Relaxed point defects in Cu2In2Se3S (C2)

Each is one defect in a periodic cell, named by the atoms that it adds and removes. Nearby atoms may have rearranged, and its site needn't be the most stable one. Unless it was free, the lattice is the bulk crystal's, which may come from another functional.

One interstitial H atom (Cu12HIn12S6Se18, charge +1), loosely relaxed in r2SCAN:
49
Lattice="3.8825 -8.5901 5.1401 3.8825 8.5901 5.1401 -5.1129 0 10.2691" pbc="T T T"
H -0.978 0.763 3.476
Se 1.281 -1.527 3.974
Se 1.212 4.261 4.031
Cu -0.505 -0.408 4.98
Cu 1.973 -2.844 5.899
Cu 2.026 2.917 5.871
Se 0.144 1.416 6.304
In 4.658 -5.699 7.024
In 4.508 5.611 7.043
In 4.503 -0.092 7.069
S 2.52 -7.149 7.456
S 2.594 -1.601 7.69
S 2.609 4.119 7.704
In 0.697 5.62 8.309
In 0.553 -5.686 8.381
In 0.712 -0.09 8.375
Se 5.084 1.392 9.134
Se -1.332 -1.492 9.157
Se -1.343 4.244 9.152
Cu 3.228 -2.804 9.497
Cu -3.194 0.016 9.492
Cu 3.219 2.898 9.513
Se 1.35 -4.148 10.298
Se 1.334 1.566 10.283
Se 1.234 7.269 10.288
Cu 5.856 -0.014 10.939
Cu -0.559 -2.822 11.038
Cu -0.569 2.893 11.021
Se 3.999 -1.489 11.384
Se -2.421 1.358 11.363
Se 3.963 4.268 11.374
In 1.933 -5.818 12.232
In 1.967 -0.081 12.201
In 1.916 5.647 12.231
S 0.062 -1.587 12.83
S 0.022 4.126 12.832
S 0.039 -7.334 12.851
In -1.866 -5.809 13.455
In -1.817 -0.055 13.47
In -1.861 5.664 13.464
Se 2.507 1.383 14.299
Cu 0.677 -2.826 14.623
Cu 0.653 2.928 14.645
Se -1.237 -4.148 15.379
Se -1.218 1.566 15.412
Se -1.209 7.282 15.401
Cu 3.236 0.075 16.193
Se 1.419 -1.491 16.515
Se 1.457 4.248 16.516

One interstitial H atom (Cu12HIn12S6Se18, charge -1), relaxed in r2SCAN:
49
Lattice="3.8825 -8.5901 5.1401 3.8825 8.5901 5.1401 -5.1129 0 10.2691" pbc="T T T"
Se 1.193 -1.469 4.039
Se 1.181 4.231 4.008
Cu -0.619 0.15 4.377
Se 3.861 -4.153 5.142
Se 3.869 1.527 5.144
Se 3.857 7.263 5.147
Cu 1.991 -2.797 5.937
Cu 2.006 2.918 5.877
Se 0.201 -4.383 6.247
Se 0.134 1.423 6.297
In 4.519 -5.813 7.05
In 4.485 -0.106 7.093
In 4.514 5.644 7.086
S 2.605 -7.31 7.673
S 2.668 4.093 7.683
S 2.588 -1.603 7.764
In 0.687 -5.817 8.341
In 0.613 -0.134 8.354
In 0.774 5.507 8.666
Se -1.409 -1.618 8.994
Se 5.103 1.306 9.191
Cu -3.206 -0.063 9.457
Cu 3.263 2.857 9.511
Cu 3.221 -2.817 9.592
Se 1.3 -4.183 10.281
Se 1.317 1.509 10.273
H 1.302 4.536 10.279
Se 1.312 7.551 10.272
Cu -0.61 -2.791 10.957
Cu -0.619 2.849 11.044
Cu 5.805 -0.061 11.099
Se -2.483 1.307 11.355
Se 4.014 -1.623 11.552
In 1.837 5.507 11.882
In 1.916 -5.824 12.216
In 1.998 -0.132 12.201
S 0.024 -1.597 12.794
S 0 -7.325 12.867
S -0.049 4.091 12.876
In -1.898 -5.815 13.501
In -1.874 -0.097 13.462
In -1.895 5.643 13.472
Se 2.417 -4.395 14.31
Se 2.483 1.413 14.261
Cu 0.62 -2.812 14.609
Cu 0.625 2.923 14.684
Cu 3.23 0.113 16.171
Se 1.411 -1.486 16.514
Se 1.441 4.24 16.55
